Relaxed structures from a DFT study of these cases:
- Al on C's site in MoC (P-6m2)
- Al on Mo's site in MoC (P-6m2)
- interstitial Al in MoC (P-6m2)
- dissolved Al in MoC (P-6m2)
- Al migration by the interstitial mechanism in MoC (P-6m2)
- Al migration by the vacancy mechanism in MoC (P-6m2)
- a neutral C vacancy in MoC (P-6m2)

They can include metastable forms and reference structures, such as a clean host or a free molecule. Learned potentials proposed many of the starting structures, and made any amorphous part.

The perfect supercell (64 C and 64 Mo atoms), relaxed in r2SCAN:
128
Lattice="0 0 -11.2697 5.8231 -10.086 0 -5.8231 -10.086 0" pbc="T T T"
C -0.004 -18.49 -9.862
C -1.46 -15.969 -9.862
C 1.452 -15.969 -9.862
C -2.916 -13.447 -9.862
C -0.004 -13.447 -9.862
C 2.908 -13.447 -9.862
C -4.371 -10.926 -9.862
C -1.46 -10.926 -9.862
C 1.452 -10.926 -9.862
C 4.363 -10.926 -9.862
C -2.916 -8.404 -9.862
C -0.004 -8.405 -9.862
C 2.908 -8.404 -9.862
C -1.46 -5.883 -9.862
C 1.452 -5.883 -9.862
C -0.004 -3.361 -9.862
Mo 1.452 -17.651 -8.453
Mo -0.004 -15.13 -8.453
Mo 2.908 -15.13 -8.453
Mo -1.46 -12.609 -8.453
Mo 1.452 -12.608 -8.453
Mo 4.363 -12.609 -8.453
Mo -2.916 -10.087 -8.453
Mo -0.004 -10.087 -8.453
Mo 2.908 -10.087 -8.453
Mo 5.819 -10.087 -8.453
Mo -1.46 -7.566 -8.453
Mo 1.452 -7.566 -8.453
Mo 4.364 -7.566 -8.453
Mo -0.004 -5.044 -8.453
Mo 2.908 -5.044 -8.453
Mo 1.452 -2.523 -8.453
C -0.004 -18.49 -7.044
C -1.46 -15.969 -7.044
C 1.452 -15.969 -7.044
C -2.915 -13.447 -7.044
C -0.004 -13.447 -7.044
C 2.908 -13.447 -7.044
C -4.371 -10.926 -7.044
C -1.46 -10.926 -7.044
C 1.452 -10.926 -7.044
C 4.364 -10.926 -7.044
C -2.915 -8.404 -7.044
C -0.004 -8.405 -7.044
C 2.908 -8.404 -7.044
C -1.459 -5.883 -7.044
C 1.452 -5.883 -7.044
C -0.004 -3.361 -7.044
Mo 1.452 -17.652 -5.636
Mo -0.004 -15.13 -5.636
Mo 2.908 -15.13 -5.636
Mo -1.46 -12.608 -5.636
Mo 1.452 -12.609 -5.636
Mo 4.364 -12.609 -5.636
Mo -2.915 -10.087 -5.636
Mo -0.004 -10.087 -5.636
Mo 2.908 -10.087 -5.636
Mo 5.819 -10.087 -5.636
Mo -1.459 -7.566 -5.636
Mo 1.452 -7.566 -5.636
Mo 4.364 -7.566 -5.636
Mo -0.004 -5.044 -5.636
Mo 2.908 -5.044 -5.636
Mo 1.452 -2.523 -5.636
C -0.004 -18.49 -4.227
C -1.46 -15.969 -4.227
C 1.452 -15.969 -4.227
C -2.915 -13.447 -4.227
C -0.004 -13.447 -4.227
C 2.908 -13.447 -4.227
C -4.371 -10.926 -4.227
C -1.46 -10.926 -4.227
C 1.452 -10.926 -4.227
C 4.363 -10.926 -4.227
C -2.915 -8.405 -4.227
C -0.004 -8.405 -4.227
C 2.908 -8.404 -4.227
C -1.46 -5.883 -4.227
C 1.452 -5.883 -4.227
C -0.004 -3.361 -4.227
Mo 1.452 -17.652 -2.818
Mo -0.004 -15.13 -2.818
Mo 2.908 -15.13 -2.818
Mo -1.46 -12.609 -2.818
Mo 1.452 -12.609 -2.818
Mo 4.363 -12.609 -2.818
Mo -2.916 -10.087 -2.818
Mo -0.004 -10.087 -2.818
Mo 2.908 -10.087 -2.818
Mo 5.819 -10.087 -2.818
Mo -1.46 -7.566 -2.818
Mo 1.452 -7.566 -2.818
Mo 4.364 -7.566 -2.818
Mo -0.004 -5.044 -2.818
Mo 2.908 -5.044 -2.818
Mo 1.452 -2.523 -2.818
C -0.004 -18.49 -1.409
C -1.459 -15.969 -1.409
C 1.452 -15.969 -1.41
C -2.915 -13.447 -1.409
C -0.004 -13.447 -1.409
C 2.908 -13.447 -1.41
C -4.371 -10.926 -1.41
C -1.46 -10.926 -1.409
C 1.452 -10.926 -1.409
C 4.364 -10.926 -1.409
C -2.916 -8.405 -1.409
C -0.004 -8.404 -1.409
C 2.908 -8.404 -1.409
C -1.46 -5.883 -1.409
C 1.452 -5.883 -1.409
C -0.004 -3.361 -1.409
Mo 1.452 -17.651 -0.001
Mo -0.004 -15.13 -0.001
Mo 2.908 -15.13 -0.001
Mo -1.46 -12.608 -0.001
Mo 1.452 -12.609 -0.001
Mo 4.363 -12.609 -0.001
Mo -2.916 -10.087 -0.001
Mo -0.004 -10.087 -0.001
Mo 2.908 -10.087 -0.001
Mo 5.819 -10.087 -0.001
Mo -1.46 -7.566 -0.001
Mo 1.452 -7.566 -0.001
Mo 4.364 -7.566 -0.001
Mo -0.004 -5.044 -0.001
Mo 2.908 -5.044 -0.001
Mo 1.452 -2.523 -0.001
